Relaxed surfaces of ZrOsTa (P4/nmm)

Miller indices refer to the conventional cell with roughly a = 3.2 Å, c = 10.2 Å. A slab's termination, or an adsorbate's site, needn't be the most stable one. Unless it was free, the lattice is the bulk crystal's, which may come from another functional.

A (001) slab (2 Os, 2 Ta and 2 Zr atoms), relaxed in RPBE:
6
Lattice="3.2268 0 0 0 3.2268 0 0 0 23.474" pbc="T T F"
Zr 2.42 2.42 7.545
Os 0.807 0.807 9.26
Ta 2.42 2.42 10.82
Ta 0.807 0.807 12.654
Os 2.42 2.42 14.214
Zr 0.807 0.807 15.929

A (001) slab with CO added as an adsorbate (1 C, 1 O, 8 Os, 8 Ta and 8 Zr atoms), relaxed in RPBE with the first 12 atoms held:
26
Lattice="6.4535 0 0 0 6.4535 0 0 0 23.474" pbc="T T F"
Zr 2.42 2.42 6.295
Zr 5.647 2.42 6.295
Zr 2.42 5.647 6.295
Zr 5.647 5.647 6.295
Os 0.807 0.807 8.01
Os 4.033 0.807 8.01
Os 0.807 4.033 8.01
Os 4.033 4.033 8.01
Ta 2.42 2.42 9.57
Ta 5.647 2.42 9.57
Ta 2.42 5.647 9.57
Ta 5.647 5.647 9.57
Ta 0.812 0.81 11.393
Ta 4.029 0.81 11.393
Ta 0.808 4.03 11.39
Ta 4.032 4.03 11.39
Os 2.42 2.395 12.919
Os 5.647 5.677 12.898
Os 5.647 2.424 12.969
Os 2.42 5.64 12.96
Zr 0.82 4.033 14.671
Zr 4.021 4.032 14.671
Zr 0.8 0.784 14.757
Zr 4.039 0.783 14.757
C 5.647 5.532 15.236
O 5.647 0.319 16.066

A (001) slab with CO added as an adsorbate (1 C, 1 O, 8 Os, 8 Ta and 8 Zr atoms), relaxed in RPBE with the first 12 atoms held:
26
Lattice="6.4535 0 0 0 6.4535 0 0 0 23.474" pbc="T T F"
Zr 2.42 2.42 6.295
Zr 5.647 2.42 6.295
Zr 2.42 5.647 6.295
Zr 5.647 5.647 6.295
Os 0.807 0.807 8.01
Os 4.033 0.807 8.01
Os 0.807 4.033 8.01
Os 4.033 4.033 8.01
Ta 2.42 2.42 9.57
Ta 5.647 2.42 9.57
Ta 2.42 5.647 9.57
Ta 5.647 5.647 9.57
Ta 0.815 0.815 11.424
Ta 4.029 0.823 11.394
Ta 0.823 4.029 11.394
Ta 4.017 4.017 11.374
Os 5.601 5.601 12.781
Os 2.449 2.449 12.94
Os 5.661 2.426 12.988
Os 2.426 5.661 12.988
Zr 4.358 0.577 14.734
Zr 3.927 3.927 14.707
Zr 0.577 4.358 14.734
Zr 0.941 0.941 14.776
C 6.151 6.151 15.948
O 5.184 5.184 16.09
